Relaxed structures from a DFT study of one Ir atom on free-standing monolayer 1H-MoS2 with Nb in place of one Mo

They can include metastable forms and reference structures, such as a clean host or a free molecule. Learned potentials proposed many of the starting structures, and made any amorphous part.

A slab (IrMo26NbS54, net moment 2 μB), relaxed in r2SCAN+rVV10:
82
Lattice="14.2758 8.2421 0 -14.2758 8.2421 0 0 0 17" pbc="T T F"
S 12.634 7.698 6.507
S 3.146 1.851 6.841
S -3.207 1.951 6.828
S 0.003 1.985 6.801
S 4.729 4.593 6.846
S 7.937 10.094 6.847
S 1.636 15.492 6.848
S -7.92 4.588 6.853
S -4.74 4.649 6.881
S 7.921 4.573 6.916
S -1.598 4.689 6.894
S 1.553 4.661 6.876
S -9.518 7.336 6.853
S -6.34 7.345 6.89
S 6.336 7.342 6.852
S 9.478 7.29 6.86
S 3.151 7.358 6.893
S -7.953 10.077 6.865
S 4.762 10.081 6.876
S 3.165 12.803 6.93
S -3.132 7.423 6.986
S -0.053 7.427 6.99
S -4.778 10.074 6.957
S 1.579 10.09 6.974
S -3.258 12.724 7.012
S 0.018 12.766 7.095
S -1.591 10.2 7.187
Ir -1.676 14.111 7.98
Nb -0.026 0.061 8.302
Mo 11.088 8.316 8.319
Mo -4.77 2.795 8.411
Mo -1.604 2.828 8.399
Mo 1.585 2.807 8.402
Mo 4.724 2.755 8.403
Mo -9.487 5.505 8.419
Mo -6.352 5.506 8.428
Mo 3.164 5.515 8.425
Mo 6.301 5.509 8.41
Mo -7.956 8.248 8.425
Mo -11.109 8.263 8.403
Mo 4.773 8.25 8.43
Mo 7.929 8.26 8.406
Mo 6.363 10.996 8.413
Mo -3.177 5.548 8.482
Mo -0.013 5.548 8.481
Mo 9.466 5.484 8.516
Mo -4.801 8.236 8.504
Mo 1.612 8.244 8.512
Mo -6.417 10.963 8.475
Mo 3.228 10.961 8.491
Mo 1.649 13.727 8.543
Mo -1.596 8.31 8.611
Mo -3.396 10.94 8.707
Mo 0.196 10.945 8.729
Mo -1.612 12.75 9.8
S -1.62 15.538 9.848
S -3.175 1.86 9.929
S -0.014 1.886 9.94
S 3.141 1.851 9.959
S -7.915 4.577 9.977
S -4.776 4.595 9.998
S -1.596 4.6 10.017
S 1.591 4.6 9.993
S 4.729 4.578 9.968
S 7.788 4.588 9.996
S -9.537 7.344 9.972
S -6.412 7.297 10.008
S 3.225 7.3 10.011
S 6.357 7.337 9.972
S -12.693 7.369 9.977
S 9.532 7.385 9.954
S -8.024 10.065 9.995
S 4.838 10.06 10.006
S 7.945 10.087 9.968
S 3.313 12.82 10.019
S -3.213 7.335 10.091
S 0.021 7.335 10.091
S -4.984 9.954 10.139
S 1.789 9.958 10.154
S -1.602 10.19 10.243
S -3.77 12.588 10.493
S 0.559 12.614 10.491

A slab (IrMo26NbS54, net moment 2 μB), relaxed in r2SCAN+rVV10:
82
Lattice="14.2758 8.2421 0 -14.2758 8.2421 0 0 0 17" pbc="T T F"
S -12.104 7.086 6.471
S 12.078 7.086 6.471
S -3.434 12.678 6.847
S 3.408 12.678 6.846
S -0.013 12.886 6.775
S -1.645 10.068 6.925
S 1.619 10.067 6.925
S -7.842 4.561 7.019
S 7.816 4.561 7.019
S -9.384 7.33 7.006
S -3.207 7.348 7.031
S -0.013 7.35 7.012
S 3.181 7.348 7.031
S 9.358 7.33 7.007
S -4.857 10.035 7.013
S 4.831 10.035 7.013
S -3.135 1.915 7.058
S 3.108 1.915 7.058
S -4.744 4.599 7.062
S -1.596 4.634 7.101
S 1.569 4.634 7.101
S 4.718 4.599 7.062
S -6.345 7.321 7.054
S 6.319 7.321 7.054
S -7.984 10.086 7.054
S 7.957 10.086 7.054
S -0.013 1.891 7.211
Nb -0.013 15.448 7.255
Mo -1.84 13.64 8.273
Mo 1.813 13.64 8.273
Mo -11.076 8.236 8.45
Mo 11.05 8.236 8.45
Mo -0.013 11.036 8.394
Mo 9.433 5.457 8.527
Mo -1.603 8.293 8.543
Mo 1.576 8.293 8.543
Mo -3.243 10.978 8.506
Mo 3.217 10.978 8.506
Mo 4.817 13.699 8.527
Mo -4.744 2.77 8.618
Mo 4.717 2.77 8.619
Mo -6.329 5.499 8.618
Mo 6.303 5.499 8.618
Mo -3.192 5.558 8.622
Mo -0.013 5.585 8.634
Mo 3.165 5.558 8.622
Mo -7.921 8.251 8.609
Mo -4.786 8.254 8.602
Mo 4.76 8.254 8.602
Mo 7.895 8.251 8.609
Mo -6.397 10.993 8.596
Mo 6.371 10.993 8.596
Mo -1.579 2.859 8.723
Mo 1.553 2.859 8.723
Ir -0.014 0.496 9.032
S -0.013 12.932 9.797
S -1.604 15.479 9.856
S 1.578 15.48 9.855
S -1.562 10.174 10.025
S 1.536 10.174 10.025
S 3.178 12.82 10.05
S -9.563 7.314 10.079
S 9.536 7.315 10.079
S -0.013 7.447 10.134
S -11.113 10.015 10.144
S 11.087 10.016 10.144
S -4.776 10.098 10.132
S 4.75 10.098 10.132
S -3.204 12.82 10.05
S -7.931 4.582 10.151
S -4.753 4.598 10.185
S 4.726 4.597 10.185
S 7.904 4.582 10.151
S -1.625 4.731 10.212
S 1.598 4.731 10.212
S -6.353 7.336 10.178
S 6.327 7.336 10.178
S -3.168 7.41 10.151
S 3.142 7.41 10.151
S -7.965 10.084 10.17
S 7.939 10.084 10.17
S -0.013 2.296 10.529
